Relaxed surfaces of Nb3Pd (Cmmm)

Miller indices refer to the conventional cell with roughly a = 3.4 Å, b = 4.4 Å, c = 9.0 Å. A slab's termination, or an adsorbate's site, needn't be the most stable one. Unless it was free, the lattice is the bulk crystal's, which may come from another functional.

A (001) slab (6 Nb and 2 Pd atoms), relaxed in PBEsol with the first 4 atoms held:
8
Lattice="2.7698 0 0 -0.6867 2.6833 0 0 0 30.574" pbc="T T F"
Nb 0 0 11.877
Nb 1.042 1.342 14.211
Pd 0 0 16.363
Nb 1.042 1.342 18.515
Pd 0 0 7.48
Nb 1.042 1.342 9.523
Nb 0 0 20.856
Nb 1.042 1.342 23.144

A (112) slab (21 Nb and 7 Pd atoms), relaxed in PBEsol:
28
Lattice="2.7698 0 0 -1.3965 10.4554 0 0 0 28.6908" pbc="T T F"
Pd 1.306 6.586 7.446
Nb 0.791 1.361 7.495
Nb 0.339 9.143 7.493
Nb -0.212 3.997 7.555
Nb -0.417 7.744 9.65
Pd 0.671 5.221 9.749
Nb 1.752 2.691 9.784
Nb 1.363 10.453 9.755
Pd 0.005 3.851 12.04
Nb 1.737 6.397 11.99
Nb 1.048 1.315 12.086
Nb 0.684 9.079 12.05
Pd 2.083 2.473 14.345
Nb 1.036 5.011 14.289
Nb 0 7.701 14.345
Nb -1.036 10.391 14.402
Nb 0.349 3.631 16.604
Nb -0.684 6.322 16.641
Pd 1.392 1.095 16.651
Nb 1.033 9.004 16.701
Nb 2.414 2.255 18.907
Nb 1.407 4.948 18.935
Pd -0.671 10.181 18.942
Nb 0.417 7.657 19.041
Nb 1.608 0.949 21.136
Nb 0.606 3.585 21.196
Nb -0.339 6.259 21.198
Pd 1.464 8.815 21.245

A (010) slab (21 Nb and 7 Pd atoms), relaxed in PBEsol:
28
Lattice="3.397 0 0 0 8.973 0 0 0 27.9073" pbc="T T F"
Nb 0 0 7.373
Nb 1.698 2.224 7.433
Nb 1.698 6.749 7.433
Pd 0 4.487 7.484
Nb 0 2.306 9.535
Nb 0 6.667 9.535
Nb 1.698 0 9.577
Pd 1.698 4.487 9.603
Nb 0 0 11.786
Nb 1.698 2.341 11.766
Pd 0 4.487 11.765
Nb 1.698 6.632 11.766
Nb 1.698 0 13.954
Nb 0 2.34 13.954
Pd 1.698 4.487 13.954
Nb 0 6.633 13.954
Nb 0 0 16.122
Nb 1.698 2.341 16.141
Pd 0 4.487 16.142
Nb 1.698 6.632 16.141
Nb 1.698 0 18.33
Pd 1.698 4.487 18.305
Nb 0 2.306 18.372
Nb 0 6.667 18.372
Pd 0 4.487 20.424
Nb 0 0 20.535
Nb 1.698 2.224 20.474
Nb 1.698 6.749 20.474

A (113) slab (42 Nb and 14 Pd atoms), relaxed in PBEsol:
56
Lattice="2.7698 0 0 -1.4196 24.1095 0 0 0 28.7614" pbc="T T F"
Pd 1.409 20.857 7.572
Nb 0.384 23.306 7.995
Nb 1.104 11.266 8.053
Nb 0.837 1.797 8.451
Nb 0.086 13.832 8.484
Nb -0.154 4.319 9
Nb 1.747 16.434 9.038
Pd 0.307 18.898 9.219
Pd 1.302 6.895 9.376
Nb 0.241 9.403 9.749
Nb -0.375 21.498 9.861
Nb 0.024 0.015 10.451
Nb 2.042 12.052 10.456
Nb 1.79 2.645 10.966
Nb 1.003 14.687 10.964
Pd 0.69 5.121 11.395
Pd 0.01 17.194 11.376
Nb -0.383 7.617 11.744
Nb -1.124 19.655 11.718
Nb 1.344 10.231 12.392
Nb 0.656 22.314 12.442
Nb 1.057 0.85 12.965
Nb 0.303 12.877 12.953
Pd 0.013 3.361 13.41
Pd -0.71 15.413 13.376
Nb 1.729 5.875 13.802
Nb 1.007 17.927 13.791
Nb 0.687 8.471 14.381
Nb -0.023 20.526 14.381
Nb -0.356 11.067 14.96
Nb -1.053 23.125 14.97
Pd 2.083 1.529 15.386
Pd 1.361 13.581 15.352
Nb 1.071 4.065 15.809
Nb 0.317 16.092 15.797
Nb -0.702 18.737 16.319
Nb 0.03 6.711 16.369
Nb 1.757 9.325 17.017
Nb 1.078 21.396 17.043
Pd 0.683 11.821 17.367
Pd -0.056 23.858 17.385
Nb 0.37 2.255 17.797
Nb -0.417 14.297 17.795
Nb 2.101 4.89 18.305
Nb 1.35 16.927 18.31
Nb 0.329 19.553 18.9
Nb 1.132 7.539 19.013
Pd 0.071 10.047 19.386
Pd -0.353 22.153 19.542
Nb 2.396 0.508 19.723
Nb 1.527 12.623 19.762
Nb 1.288 3.11 20.277
Nb 0.536 15.145 20.311
Nb 0.269 5.676 20.709
Nb -0.43 17.745 20.767
Pd 1.315 20.195 21.19
